Relaxed crystal structures

YCuOSe (P4/mmm), relaxed in r2SCAN+rVV10:
{"group": "P4/mmm", "cell": {"a": 3.843, "c": 17.847}, "sites": [["Y", "2h", 0.5, 0.5, 0.1054], ["Y", "2g", 0, 0, 0.2305], ["Cu", "4i", 0, 0.5, 0.4096], ["O", "4i", 0, 0.5, 0.1676], ["Se", "1a", 0, 0, 0], ["Se", "2h", 0.5, 0.5, 0.3226], ["Se", "1b", 0, 0, 0.5]]}

YCuOSe (P4mm), relaxed in r2SCAN+rVV10:
{"group": "P4mm", "cell": {"a": 3.848, "c": 26.519}, "sites": [["Y", "1b", 0.5, 0.5, 0.0709], ["Y", "1a", 0, 0, 0.1549], ["Y", "1b", 0.5, 0.5, 0.3982], ["Y", "1a", 0, 0, 0.4828], ["Y", "1a", 0, 0, 0.845], ["Y", "1b", 0.5, 0.5, 0.929], ["Cu", "2c", 0.5, 0, 0.2766], ["Cu", "2c", 0.5, 0, 0.6031], ["Cu", "2c", 0.5, 0, 0.7246], ["O", "2c", 0.5, 0, 0.1127], ["O", "2c", 0.5, 0, 0.4405], ["O", "2c", 0.5, 0, 0.8872], ["Se", "1a", 0, 0, -0.0001], ["Se", "1b", 0.5, 0.5, 0.2168], ["Se", "1a", 0, 0, 0.3364], ["Se", "1b", 0.5, 0.5, 0.5447], ["Se", "1a", 0, 0, 0.6639], ["Se", "1b", 0.5, 0.5, 0.783]]}

YCuOSe (R-3m), relaxed in r2SCAN+rVV10:
{"group": "R-3m", "cell": {"a": 3.864, "c": 61.449}, "sites": [["Y", "6c", 0, 0, 0.3652], ["Y", "6c", 0, 0, 0.7442], ["Cu", "6c", 0, 0, 0.4595], ["Cu", "6c", 0, 0, 0.1492], ["O", "6c", 0, 0, 0.7076], ["O", "6c", 0, 0, 0.4019], ["Se", "3a", 0, 0, 0], ["Se", "6c", 0, 0, 0.1095], ["Se", "3b", 0, 0, 0.5]]}

YCuOSe (R-3m), relaxed in r2SCAN+rVV10:
{"group": "R-3m", "cell": {"a": 3.844, "c": 31.081}, "sites": [["Y", "6c", 0, 0, 0.2879], ["Cu", "6c", 0, 0, 0.1887], ["O", "6c", 0, 0, 0.3612], ["Se", "6c", 0, 0, 0.1099]]}
